Relaxed point defects in Cu2HgGeS3Se (Pmn21)

Each is one defect in a periodic cell, named by the atoms that it adds and removes. Nearby atoms may have rearranged, and its site needn't be the most stable one. Unless it was free, the lattice is the bulk crystal's, which may come from another functional.

Hg in place of one Ge atom (Cu16Ge7Hg9S24Se8, charge -1, atomic moments summing to 0.9 μB), loosely relaxed in r2SCAN:
64
Lattice="7.8074 6.5945 -6.4267 7.8074 -6.5945 -6.4267 -7.8074 6.5945 -6.4267" pbc="T T T"
S 7.804 5.179 -16.724
Hg 4.027 7.715 -16.1
Cu 5.892 4.24 -16.012
Cu 9.718 4.247 -16.013
Se 7.808 1.425 -13.806
S 5.683 4.31 -13.753
S 9.932 4.31 -13.754
S 2.114 4.37 -13.781
S 2.139 10.914 -13.768
S 3.92 1.038 -13.482
S 11.694 1.039 -13.482
S 3.927 7.643 -13.5
Ge 3.914 5.461 -12.957
Cu 2.099 2.27 -12.863
Hg 7.807 5.625 -12.861
Cu 5.751 2.225 -12.799
Cu 9.864 2.228 -12.798
Hg 0.002 5.553 -12.794
Cu 2.087 8.814 -12.839
Hg 0.002 12.12 -12.741
Se 3.906 -1.397 -10.564
Se 11.71 -1.398 -10.564
S -1.933 2.419 -10.642
S 1.931 2.418 -10.641
Se 3.957 5.208 -10.592
S -1.816 8.759 -10.573
S 1.812 8.763 -10.572
S 6.028 2.259 -10.538
S 9.586 2.259 -10.537
S 7.805 -1.024 -10.294
S 0 5.512 -10.227
S 7.806 5.548 -10.239
Hg -0.001 1.003 -9.748
Hg 3.779 1.122 -9.671
Ge 7.807 1.157 -9.739
Ge -0.001 7.711 -9.746
Cu 5.974 -2.173 -9.603
Cu 9.638 -2.17 -9.606
Cu 5.981 4.346 -9.595
Cu 9.631 4.348 -9.598
Cu -1.892 4.403 -9.593
Cu 1.89 4.403 -9.592
Hg -3.941 7.62 -9.603
Hg 3.937 7.62 -9.603
S 5.696 -2.225 -7.351
Se 7.808 1.422 -7.367
Se 7.808 -5.195 -7.331
S -2.124 4.327 -7.321
S 2.127 4.327 -7.321
S 5.671 4.321 -7.339
S 3.879 1.048 -7.072
Se 0 1.48 -7.137
Ge 3.894 -1.134 -6.531
Ge -3.907 5.444 -6.505
Ge 3.909 5.445 -6.505
Cu 5.712 -4.327 -6.438
Cu 5.721 2.218 -6.415
Hg 0.002 5.54 -6.45
Cu -2.087 2.257 -6.311
Cu 2.087 2.258 -6.311
Se 3.851 -1.388 -4.166
S -1.789 2.306 -4.044
S 1.789 2.306 -4.044
Ge 0 1.144 -3.273

Ge in place of one S atom (Cu16Ge9Hg8S23Se8, charge -2), loosely relaxed in r2SCAN:
64
Lattice="7.8074 6.5945 -6.4267 7.8074 -6.5945 -6.4267 -7.8074 6.5945 -6.4267" pbc="T T T"
S 7.733 5.49 -16.61
Cu 5.898 4.322 -15.958
Cu 9.661 4.398 -16.03
Hg 3.892 7.636 -16.01
Se 7.844 1.435 -13.783
S 9.969 4.315 -13.766
S 2.155 4.38 -13.849
S 5.681 4.293 -13.712
S 2.117 10.932 -13.741
S 4.004 1.012 -13.549
S 11.747 1.046 -13.48
S 3.903 7.646 -13.444
Cu 2.202 2.238 -13.037
Ge 3.916 5.452 -12.931
Hg 7.841 5.57 -12.852
Cu 9.916 2.239 -12.79
Hg 0.048 5.515 -12.805
Cu 2.055 8.839 -12.794
Cu 5.788 2.204 -12.744
Hg -0.01 12.149 -12.71
Ge 1.71 2.578 -10.791
Se 3.942 -1.445 -10.571
Se 11.697 -1.412 -10.568
Se 3.941 5.241 -10.557
S -1.854 8.882 -10.555
S -1.886 2.233 -10.498
S 6.025 2.213 -10.5
S 9.604 2.253 -10.533
S 1.751 8.882 -10.538
S 7.801 -1.045 -10.273
S 7.808 5.512 -10.277
S -0.008 5.598 -10.232
Ge 0.053 1.184 -9.81
Cu 9.626 -2.25 -9.676
Hg 3.458 1.196 -9.698
Ge 7.804 1.152 -9.735
Ge -0.056 7.789 -9.732
Cu 5.985 -2.236 -9.56
Cu -1.82 4.336 -9.577
Cu 5.979 4.309 -9.601
Cu 9.634 4.35 -9.569
Hg 3.886 7.701 -9.627
Cu 1.842 4.515 -9.513
Se -0.018 1.393 -7.385
Se 7.819 1.398 -7.356
Se 7.899 -5.19 -7.33
S 5.732 -2.299 -7.306
S -2.107 4.312 -7.32
S 2.132 4.304 -7.308
S 5.705 4.337 -7.335
S 3.941 0.997 -7.024
Ge 3.94 -1.16 -6.508
Ge -3.889 5.432 -6.483
Ge 3.915 5.446 -6.506
Cu -2.047 2.224 -6.381
Cu 2.063 2.161 -6.404
Cu 5.749 2.241 -6.4
Hg 0.006 5.544 -6.428
Cu 5.799 -4.399 -6.346
Se 3.909 -1.486 -4.148
S 1.753 2.226 -4.126
S -1.788 2.282 -4.121
Hg 3.862 0.981 -3.267
Ge -0.045 1.102 -3.278

Ge in place of one S atom (Cu16Ge9Hg8S23Se8, charge -1, atomic moments summing to 0.6 μB), loosely relaxed in r2SCAN:
64
Lattice="7.8074 6.5945 -6.4267 7.8074 -6.5945 -6.4267 -7.8074 6.5945 -6.4267" pbc="T T T"
S 7.768 5.513 -16.618
Cu 5.926 4.343 -15.98
Cu 9.673 4.389 -16.025
Hg 3.872 7.626 -16.006
S 2.136 4.412 -13.866
Se 7.834 1.429 -13.782
S 9.956 4.311 -13.752
S 5.693 4.306 -13.724
S 2.111 10.926 -13.739
S 3.989 1.018 -13.512
S 11.737 1.035 -13.47
S 3.908 7.646 -13.441
Cu 2.163 2.266 -13.119
Ge 3.917 5.453 -12.949
Cu 9.909 2.231 -12.791
Hg 0.012 5.529 -12.828
Hg 7.852 5.562 -12.84
Cu 2.058 8.836 -12.797
Cu 5.787 2.224 -12.747
Hg -0.003 12.13 -12.719
Ge 1.764 2.546 -10.803
Se 3.942 -1.43 -10.551
Se 11.708 -1.423 -10.588
Se 3.968 5.21 -10.572
S -1.89 2.226 -10.495
S 6.027 2.208 -10.502
S 9.605 2.252 -10.531
S -1.814 8.872 -10.542
S 1.764 8.876 -10.537
S 7.794 -1.052 -10.27
S 7.81 5.514 -10.264
S -0.02 5.575 -10.248
Ge 0.03 1.19 -9.773
Cu 9.631 -2.245 -9.698
Ge 7.805 1.146 -9.737
Hg 3.484 1.183 -9.673
Ge -0.027 7.775 -9.721
Cu 5.982 -2.249 -9.563
Cu -1.829 4.325 -9.581
Cu 6.001 4.294 -9.591
Cu 9.642 4.346 -9.571
Hg 3.869 7.674 -9.611
Cu 1.886 4.59 -9.534
Se 7.84 -5.205 -7.363
Se -0.033 1.4 -7.358
Se 7.821 1.402 -7.36
S 5.709 -2.298 -7.306
S -2.121 4.318 -7.317
S 2.121 4.31 -7.31
S 5.704 4.321 -7.329
S 3.943 1.003 -7.03
Ge 3.927 -1.153 -6.501
Ge -3.905 5.428 -6.469
Ge 3.921 5.437 -6.518
Cu -2.059 2.241 -6.359
Cu 2.062 2.169 -6.42
Cu 5.755 2.23 -6.387
Hg -0.026 5.555 -6.41
Cu 5.773 -4.38 -6.337
Se 3.905 -1.465 -4.14
S 1.77 2.232 -4.136
S -1.794 2.259 -4.096
Ge -0.017 1.11 -3.305
Hg 3.886 0.995 -3.239

Ge in place of one Se atom (Cu16Ge9Hg8S24Se7, charge -2), loosely relaxed in r2SCAN:
64
Lattice="7.8074 6.5945 -6.4267 7.8074 -6.5945 -6.4267 -7.8074 6.5945 -6.4267" pbc="T T T"
S 7.803 5.557 -16.7
Hg 4.023 7.64 -16.067
Cu 5.974 4.371 -16.005
Cu 9.633 4.374 -16.006
Se 7.807 1.357 -13.765
S 2.079 4.349 -13.779
S 5.674 4.315 -13.752
S 9.942 4.311 -13.753
S 2.108 10.926 -13.761
S 3.909 1.098 -13.474
S 11.705 1.098 -13.47
S 3.838 7.606 -13.489
Ge 3.9 5.41 -12.97
Hg 7.816 6.028 -12.97
Cu 2.056 2.256 -12.868
Cu 5.767 2.26 -12.78
Cu 9.842 2.258 -12.778
Hg 0.003 5.57 -12.798
Cu 2.054 8.849 -12.776
Hg 0 12.137 -12.794
Se 3.901 -1.43 -10.59
Se 11.711 -1.431 -10.591
S -1.766 2.259 -10.627
S 1.764 2.258 -10.627
Se 3.894 5.165 -10.589
S 6.007 2.244 -10.52
S 9.608 2.243 -10.518
S -1.779 8.854 -10.526
S 1.78 8.854 -10.522
S 7.807 -1.057 -10.296
S 7.806 5.515 -10.268
S -0.003 5.521 -10.233
Ge 7.807 1.131 -9.74
Ge 0 7.724 -9.713
Cu 9.635 -2.254 -9.625
Cu 5.977 -2.25 -9.62
Hg 3.784 1.049 -9.641
Ge -0.001 1.17 -9.579
Cu -1.853 4.291 -9.568
Cu 1.848 4.292 -9.57
Cu 5.968 4.352 -9.594
Cu 9.643 4.352 -9.597
Hg -3.903 7.613 -9.603
Hg 3.903 7.61 -9.598
Se 7.808 -5.197 -7.381
S 5.731 -2.244 -7.35
Se 7.807 1.429 -7.372
Ge -0.004 1.804 -7.283
S -2.179 4.247 -7.301
S 2.17 4.242 -7.302
S 5.699 4.333 -7.331
S 3.965 1.009 -7.062
Ge 3.908 -1.187 -6.543
Hg -0.002 5.414 -6.489
Ge -3.918 5.483 -6.535
Ge 3.914 5.48 -6.537
Cu 5.752 -4.34 -6.442
Cu -2.122 2.117 -6.383
Cu 2.115 2.116 -6.383
Cu 5.75 2.25 -6.353
Se 3.912 -1.429 -4.162
S -1.8 2.238 -4.101
S 1.798 2.234 -4.103
Ge -0.001 1.086 -3.312

Ge in place of one Se atom (Cu16Ge9Hg8S24Se7, charge -1, atomic moments summing to 0.7 μB), loosely relaxed in r2SCAN:
64
Lattice="7.8074 6.5945 -6.4267 7.8074 -6.5945 -6.4267 -7.8074 6.5945 -6.4267" pbc="T T T"
S 7.805 5.547 -16.698
Hg 3.984 7.654 -16.102
Cu 5.978 4.356 -16.003
Cu 9.633 4.359 -16.005
Se 7.806 1.387 -13.787
S 2.095 4.343 -13.767
S 9.93 4.296 -13.751
S 2.111 10.918 -13.763
S 5.685 4.299 -13.749
S 3.9 1.054 -13.478
S 11.712 1.054 -13.478
S 3.894 7.612 -13.504
Ge 3.919 5.407 -12.968
Hg 7.813 5.969 -12.977
Cu 2.065 2.249 -12.853
Cu 5.751 2.234 -12.794
Cu 9.859 2.233 -12.791
Hg 0.001 5.547 -12.808
Cu 2.077 8.825 -12.814
Hg -0.001 12.136 -12.794
Se 3.901 -1.434 -10.581
Se 11.712 -1.435 -10.581
S -1.768 2.263 -10.606
S 1.767 2.263 -10.605
Se 3.903 5.161 -10.593
S 6.014 2.248 -10.529
S 9.599 2.247 -10.527
S -1.78 8.852 -10.549
S 1.78 8.852 -10.547
S 7.806 -1.058 -10.282
S 7.806 5.51 -10.272
S -0.003 5.527 -10.244
Hg 3.823 1.061 -9.676
Ge 7.807 1.131 -9.738
Ge 0 7.725 -9.733
Cu 5.975 -2.241 -9.604
Cu 9.638 -2.24 -9.606
Ge -0.001 1.159 -9.613
Cu -1.853 4.312 -9.589
Cu 1.848 4.315 -9.592
Cu 5.97 4.351 -9.594
Cu 9.643 4.352 -9.597
Hg -3.875 7.604 -9.619
Hg 3.875 7.603 -9.618
Se 7.807 -5.196 -7.367
Se 7.806 1.417 -7.364
S 5.712 -2.251 -7.34
Ge -0.002 1.763 -7.259
S -2.157 4.3 -7.319
S 2.155 4.3 -7.321
S 5.695 4.323 -7.334
S 3.907 1.017 -7.077
Ge 3.888 -1.188 -6.541
Ge -3.93 5.46 -6.518
Hg 0 5.491 -6.456
Ge 3.928 5.46 -6.518
Cu 5.74 -4.347 -6.427
Cu 5.725 2.227 -6.389
Cu -2.152 2.209 -6.315
Cu 2.146 2.211 -6.314
Se 3.903 -1.433 -4.166
S -1.794 2.243 -4.066
S 1.793 2.243 -4.066
Ge 0 1.072 -3.295

Ge in place of one Cu atom (Cu15Ge9Hg8S24Se8, charge +3), loosely relaxed in r2SCAN:
64
Lattice="7.8074 6.5945 -6.4267 7.8074 -6.5945 -6.4267 -7.8074 6.5945 -6.4267" pbc="T T T"
S 7.795 5.538 -16.667
Cu 9.612 4.335 -15.984
Cu 5.94 4.381 -16.015
Se 7.778 1.403 -13.771
S 5.712 4.349 -13.762
S 2.102 10.91 -13.766
S 2.071 4.331 -13.724
S 9.878 4.304 -13.734
S 11.726 1.05 -13.469
S 3.878 1.114 -13.513
S 3.914 7.622 -13.489
Ge 1.986 2.23 -12.86
Ge 3.99 5.469 -12.894
Hg 7.841 5.609 -12.85
Cu 9.863 2.215 -12.812
Cu 5.727 2.272 -12.838
Cu 2.116 8.82 -12.792
Hg -0.029 11.92 -12.764
Se 3.849 -1.445 -10.551
Se 11.691 -1.442 -10.584
S 1.818 2.251 -10.565
S 6.093 2.299 -10.576
Se 3.946 5.174 -10.56
S -1.809 2.3 -10.525
S 9.624 2.273 -10.548
S -1.73 8.9 -10.549
S 1.791 8.86 -10.533
S -0.005 5.541 -10.253
S 7.823 5.556 -10.269
S 7.805 -1.059 -10.242
Ge -0.077 1.123 -9.751
Ge 7.863 1.138 -9.743
Cu 1.872 4.371 -9.652
Ge 0.019 7.734 -9.702
Cu 5.95 -2.227 -9.606
Hg 11.689 1.009 -9.642
Cu -1.854 4.377 -9.558
Cu 6.004 4.366 -9.586
Cu 9.64 4.355 -9.603
Hg 3.87 7.641 -9.601
Cu 9.63 -2.26 -9.548
Hg 4.285 0.908 -9.535
Se 7.777 -5.229 -7.35
S 5.631 -2.292 -7.353
Se 0.003 1.476 -7.403
Se 7.862 1.454 -7.379
S 2.12 4.339 -7.379
S 5.676 4.309 -7.341
S -2.14 4.376 -7.305
S 3.903 1.034 -7.041
Ge 3.845 -1.171 -6.51
Ge -3.947 5.408 -6.474
Ge 3.897 5.45 -6.524
Cu 5.767 2.212 -6.386
Cu -2.076 2.267 -6.38
Cu 2.079 2.267 -6.423
Hg 0.055 5.55 -6.379
Cu 5.714 -4.335 -6.332
Hg 7.423 -0.856 -6.306
S 1.8 2.302 -4.153
Se 3.895 -1.421 -4.132
S -1.781 2.269 -4.108
Hg 3.964 1.089 -3.459
Ge 0.031 1.152 -3.405

Ge in place of one Cu atom (Cu15Ge9Hg8S24Se8, charge +1), relaxed in r2SCAN:
64
Lattice="7.8074 6.5945 -6.4267 7.8074 -6.5945 -6.4267 -7.8074 6.5945 -6.4267" pbc="T T T"
S 7.787 5.507 -16.658
Cu 5.944 4.345 -16.001
Cu 9.628 4.319 -16.009
Hg 3.862 7.644 -16.029
S 1.977 4.791 -13.939
Se 7.837 1.447 -13.802
S 5.602 4.303 -13.762
S 9.895 4.309 -13.752
S 2.119 10.895 -13.776
S 4.105 0.848 -13.622
S 11.761 1.06 -13.484
S 3.972 7.726 -13.462
Ge 3.873 5.549 -12.982
Cu 5.755 2.222 -12.807
Cu 9.917 2.216 -12.819
Ge 2.299 2.499 -12.814
Hg 7.742 5.439 -12.791
Cu 2.087 8.812 -12.815
Hg 0.049 12.113 -12.785
Se 3.871 -1.461 -10.59
Se 11.727 -1.395 -10.6
S 6.01 2.296 -10.553
S 9.579 2.252 -10.565
Se 3.854 5.141 -10.63
S 1.787 8.837 -10.556
S -1.773 8.879 -10.574
S -1.795 2.239 -10.508
S 7.731 -1.036 -10.317
S 1.732 2.185 -10.345
S -0.028 5.543 -10.255
S 7.801 5.547 -10.212
Ge 7.792 1.143 -9.754
Cu 9.619 -2.165 -9.741
Ge -0.005 7.743 -9.734
Cu 5.934 -2.23 -9.58
Hg 4.011 0.971 -9.617
Ge -0.08 1.075 -9.626
Cu -1.844 4.322 -9.565
Cu 9.638 4.335 -9.61
Cu 1.808 4.353 -9.588
Cu 5.926 4.387 -9.598
Hg 3.866 7.578 -9.613
Se 7.81 1.504 -7.399
Se 7.897 -5.132 -7.308
S 5.657 -2.287 -7.33
Se 0.019 1.326 -7.27
S -2.067 4.215 -7.309
S 2.122 4.343 -7.329
S 5.706 4.367 -7.333
S 3.905 1.033 -7.053
Ge 3.866 -1.164 -6.522
Ge -3.854 5.316 -6.534
Ge 3.913 5.467 -6.527
Hg -0.016 5.579 -6.459
Cu 2.078 2.251 -6.397
Cu 5.727 2.26 -6.416
Cu 5.777 -4.354 -6.341
Hg 7.535 -0.866 -6.34
Cu -1.98 2.184 -6.271
Se 3.898 -1.473 -4.161
S 1.811 2.293 -4.119
S -1.778 2.249 -4.025
Hg 3.936 1.013 -3.361
Ge 0.045 1.154 -3.296

Hg in place of one Cu atom (Cu39Ge20Hg21S60Se20, charge +1), relaxed in r2SCAN:
160
Lattice="15.6148 0 0 7.8074 -6.5945 -12.8533 7.8074 13.1891 -6.4267" pbc="T T T"
S 13.827 2.268 -16.972
S 17.4 2.269 -16.975
S 21.631 2.276 -16.974
S 25.205 2.276 -16.972
Se 19.505 5.174 -17.004
Se 27.328 5.19 -17.005
S 15.615 5.531 -16.666
S 23.416 5.544 -16.692
Ge 15.615 1.147 -16.162
Ge 23.415 1.152 -16.17
Ge 23.441 7.745 -16.161
Hg 27.316 1.066 -16.05
Ge 15.575 7.72 -16.1
Hg 19.52 1.058 -16.048
Cu 17.453 4.345 -16.011
Cu 13.765 4.351 -16.02
Cu 21.576 4.366 -16.019
Cu 25.263 4.369 -16.033
Hg 19.707 7.583 -15.977
Hg 27.312 7.645 -16.029
S 17.72 -2.254 -13.761
S 21.278 -2.264 -13.762
S 13.486 -2.245 -13.766
S 9.877 -2.03 -13.833
Se 15.618 1.422 -13.794
Se 23.425 1.47 -13.806
S 13.494 4.342 -13.758
S 21.297 4.347 -13.755
S 25.54 4.346 -13.764
Se 23.422 8.011 -13.794
S 17.733 4.334 -13.749
Se 15.591 7.995 -13.742
S 11.725 1.107 -13.481
S 19.521 1.074 -13.481
S 11.701 7.667 -13.472
S 19.514 7.666 -13.444
Ge 11.733 -1.079 -12.947
Ge 19.498 -1.121 -12.947
Ge 11.709 5.468 -12.948
Ge 19.513 5.46 -12.931
Hg 9.821 -4.392 -12.817
Cu 13.638 -4.31 -12.802
Cu 17.673 -4.33 -12.802
Cu 21.255 -4.319 -12.764
Hg 15.614 -1.034 -12.827
Hg 23.259 -0.939 -12.791
Cu 17.68 2.243 -12.807
Cu 9.874 2.265 -12.808
Cu 13.571 2.261 -12.805
Cu 21.355 2.26 -12.806
Hg 15.613 5.513 -12.802
Hg 23.424 5.546 -12.826
Cu 13.534 8.834 -12.784
Cu 17.667 8.844 -12.803
Cu 21.373 8.842 -12.799
Cu 25.478 8.839 -12.805
Se 11.707 -1.406 -10.587
Se 19.522 -1.394 -10.578
Se 11.712 5.186 -10.582
Se 19.519 5.188 -10.567
S 13.857 -4.291 -10.544
S 17.412 -4.312 -10.543
S 21.638 -4.315 -10.523
S 9.594 2.274 -10.545
S 13.829 2.27 -10.541
S 17.402 2.272 -10.546
S 21.635 2.277 -10.541
S 13.825 8.858 -10.527
S 17.4 8.867 -10.542
S 21.641 8.863 -10.539
S 25.209 8.861 -10.542
S 9.628 -4.335 -10.291
S 15.617 -1.053 -10.266
S 7.798 -1.049 -10.257
S 23.426 5.537 -10.267
S 15.621 5.531 -10.247
Ge 15.618 1.147 -9.736
Ge 7.807 1.156 -9.733
Ge 15.619 7.735 -9.732
Ge 23.426 7.735 -9.734
Cu 9.649 -2.157 -9.557
Cu 13.771 -2.2 -9.588
Cu 17.464 -2.221 -9.606
Cu 21.573 -2.224 -9.581
Hg 11.709 1.065 -9.612
Hg 19.514 1.069 -9.612
Cu 9.653 4.363 -9.602
Cu 13.77 4.363 -9.602
Cu 17.464 4.353 -9.591
Cu 21.586 4.37 -9.601
Hg 11.707 7.642 -9.614
Hg 19.521 7.658 -9.621
Cu 9.649 10.949 -9.607
Cu 13.782 10.95 -9.596
Cu 17.462 10.954 -9.598
Cu 21.588 10.952 -9.599
Se 7.811 1.417 -7.366
Se 15.62 1.411 -7.367
Se 7.809 8.003 -7.366
Se 15.632 7.998 -7.364
S 5.688 -2.27 -7.322
S 13.485 -2.264 -7.331
S 17.739 -2.269 -7.34
S 9.917 -2.243 -7.301
S 9.921 4.329 -7.335
S 13.488 4.33 -7.34
S 17.735 4.322 -7.325
S 21.305 4.338 -7.339
S 9.935 10.912 -7.34
S 13.521 10.877 -7.329
S 17.735 10.916 -7.331
S 21.288 10.899 -7.337
S 11.708 1.066 -7.052
S 11.71 7.649 -7.051
S 19.515 7.657 -7.059
S 19.521 1.064 -7.045
Ge 11.712 -1.128 -6.509
Ge 19.52 -1.139 -6.528
Ge 11.705 5.453 -6.525
Ge 19.52 5.462 -6.535
Ge 11.746 11.989 -6.521
Ge 19.513 12.049 -6.521
Hg 15.616 -1.065 -6.447
Hg 7.787 -1.04 -6.392
Cu 9.872 2.245 -6.386
Cu 13.555 2.244 -6.409
Cu 17.681 2.24 -6.372
Cu 5.753 2.252 -6.402
Hg 7.809 5.538 -6.403
Hg 15.608 5.529 -6.422
Cu 9.87 8.816 -6.386
Cu 13.568 8.783 -6.385
Cu 17.685 8.833 -6.377
Cu 21.362 8.807 -6.382
Hg 7.803 12.002 -6.359
Hg 15.626 12.131 -6.403
Se 3.908 -1.433 -4.16
Se 11.702 5.191 -4.155
Se 19.531 5.201 -4.168
Se 11.718 -1.409 -4.143
S 6.047 2.3 -4.131
S 9.595 2.28 -4.123
S 13.817 2.273 -4.142
S 17.394 2.293 -4.099
S 15.619 -1.076 -3.871
S 15.575 5.55 -3.853
S 7.809 -1.057 -3.83
S 7.81 5.545 -3.84
Ge 15.598 1.123 -3.375
Hg 3.927 1.063 -3.347
Ge 7.817 1.145 -3.314
Hg 11.697 1.057 -3.199
Cu 5.969 4.385 -3.175
Cu 9.648 4.366 -3.176
Cu 13.751 4.354 -3.174
Cu 17.446 4.421 -3.247
Se 15.389 1.274 -0.998
Se 7.837 1.402 -0.945
S 4.113 0.969 -0.724
S 11.675 1.057 -0.632

One Cu vacancy (Cu39Ge20Hg20S60Se20, charge -1), relaxed in r2SCAN:
159
Lattice="15.6148 0 0 7.8074 -6.5945 -12.8533 7.8074 13.1891 -6.4267" pbc="T T T"
S 13.831 2.27 -16.965
S 17.399 2.268 -16.967
S 21.641 2.26 -16.961
S 25.207 2.261 -16.967
Se 19.544 5.18 -17.001
Se 27.33 5.181 -16.999
S 15.62 5.549 -16.69
S 23.43 5.531 -16.691
Ge 15.616 1.137 -16.158
Ge 23.396 7.735 -16.162
Ge 23.424 1.129 -16.146
Hg 19.379 7.681 -16.128
Hg 27.331 7.657 -16.053
Ge 15.617 7.75 -16.132
Hg 27.328 1.048 -16.034
Hg 19.516 1.058 -16.041
Cu 13.783 4.366 -16.023
Cu 17.467 4.37 -16.04
Cu 21.591 4.354 -16.021
Cu 25.27 4.351 -16.021
S 9.968 -2.309 -13.773
S 17.74 -2.27 -13.753
Se 15.622 1.4 -13.784
Se 23.416 1.381 -13.776
S 13.494 4.329 -13.758
S 17.738 4.321 -13.767
S 21.306 4.32 -13.757
S 25.538 4.319 -13.753
Se 15.595 7.998 -13.753
Se 23.417 8.005 -13.786
S 13.496 -2.284 -13.746
S 21.326 -2.275 -13.739
S 11.728 1.069 -13.475
S 19.524 1.054 -13.476
S 19.519 7.65 -13.514
S 11.698 7.657 -13.477
Ge 11.689 -1.149 -12.974
Ge 19.521 5.463 -12.964
Ge 19.541 -1.152 -12.949
Hg 23.541 -1.126 -12.855
Ge 11.708 5.456 -12.947
Cu 13.521 -4.412 -12.826
Cu 17.691 -4.366 -12.803
Cu 21.46 -4.413 -12.843
Hg 15.597 -1.075 -12.836
Cu 9.869 2.222 -12.809
Cu 13.568 2.24 -12.804
Cu 17.684 2.233 -12.808
Cu 21.366 2.23 -12.805
Hg 15.621 5.53 -12.833
Hg 23.418 5.541 -12.835
Cu 13.533 8.835 -12.793
Cu 17.684 8.816 -12.811
Cu 21.348 8.83 -12.818
Cu 25.478 8.842 -12.803
S 9.514 -4.324 -10.588
Se 11.689 -1.413 -10.59
Se 19.516 -1.416 -10.575
Se 11.711 5.187 -10.572
Se 19.52 5.186 -10.585
S 13.804 -4.346 -10.546
S 17.387 -4.335 -10.54
S 21.627 -4.339 -10.546
S 9.586 2.263 -10.543
S 13.827 2.267 -10.538
S 17.398 2.263 -10.544
S 21.632 2.269 -10.54
S 13.824 8.863 -10.529
S 17.399 8.86 -10.544
S 21.634 8.868 -10.547
S 25.203 8.872 -10.539
S 7.8 -1.061 -10.268
S 15.603 -1.069 -10.261
S 15.615 5.526 -10.26
S 23.423 5.532 -10.263
Ge 7.801 1.129 -9.736
Ge 15.611 1.133 -9.732
Ge 15.615 7.73 -9.732
Ge 23.419 7.736 -9.734
Cu 9.634 -2.28 -9.599
Cu 13.747 -2.25 -9.61
Cu 17.453 -2.242 -9.6
Cu 21.581 -2.247 -9.599
Hg 11.706 1.028 -9.628
Hg 19.519 1.044 -9.618
Cu 9.65 4.352 -9.595
Cu 13.769 4.354 -9.59
Cu 17.463 4.353 -9.599
Cu 21.578 4.357 -9.593
Hg 19.521 7.647 -9.621
Hg 11.701 7.654 -9.611
Cu 17.463 10.95 -9.596
Cu 9.659 10.962 -9.579
Cu 13.771 10.958 -9.591
Cu 21.584 10.957 -9.583
Se 7.799 1.408 -7.359
Se 15.614 1.411 -7.361
Se 7.816 8.004 -7.36
Se 15.632 7.997 -7.359
S 5.682 -2.268 -7.328
S 9.923 -2.278 -7.331
S 13.493 -2.263 -7.336
S 17.727 -2.259 -7.33
S 9.924 4.325 -7.327
S 13.493 4.324 -7.326
S 17.742 4.329 -7.334
S 21.305 4.317 -7.327
S 9.934 10.932 -7.314
S 13.512 10.896 -7.325
S 17.746 10.926 -7.33
S 21.34 10.951 -7.313
S 11.705 1.059 -7.056
S 19.514 1.061 -7.055
S 19.536 7.666 -7.054
S 11.714 7.656 -7.043
Ge 11.706 -1.143 -6.52
Ge 19.516 -1.136 -6.507
Ge 11.71 5.455 -6.512
Ge 19.528 5.461 -6.519
Ge 11.736 12.055 -6.523
Ge 19.537 12.052 -6.519
Hg 7.809 -1.06 -6.407
Hg 15.606 -1.05 -6.381
Cu 5.737 2.227 -6.358
Cu 9.866 2.234 -6.377
Cu 13.548 2.231 -6.379
Cu 17.677 2.238 -6.38
Hg 7.801 5.541 -6.4
Hg 15.617 5.533 -6.398
Cu 9.878 8.845 -6.375
Cu 13.569 8.811 -6.371
Cu 17.692 8.835 -6.376
Cu 21.377 8.855 -6.381
Hg 15.608 12.131 -6.409
Hg 7.836 12.279 -6.411
Se 19.521 5.183 -4.152
Se 3.909 -1.389 -4.141
Se 11.716 -1.407 -4.145
S 5.995 2.244 -4.097
S 9.585 2.26 -4.113
S 13.815 2.269 -4.119
S 17.381 2.259 -4.129
Se 11.713 5.183 -4.141
S 7.811 -1.064 -3.836
S 15.618 -1.054 -3.826
S 7.803 5.525 -3.833
S 15.616 5.524 -3.839
Ge 7.793 1.14 -3.301
Ge 15.595 1.15 -3.269
Hg 11.712 1.061 -3.179
Cu 5.96 4.341 -3.159
Cu 9.65 4.35 -3.167
Cu 13.773 4.353 -3.151
Cu 17.465 4.354 -3.16
Hg 3.839 1.062 -3.073
Se 7.813 1.412 -0.928
Se 15.759 1.508 -0.946
S 3.851 1.035 -0.566
S 11.739 1.067 -0.61
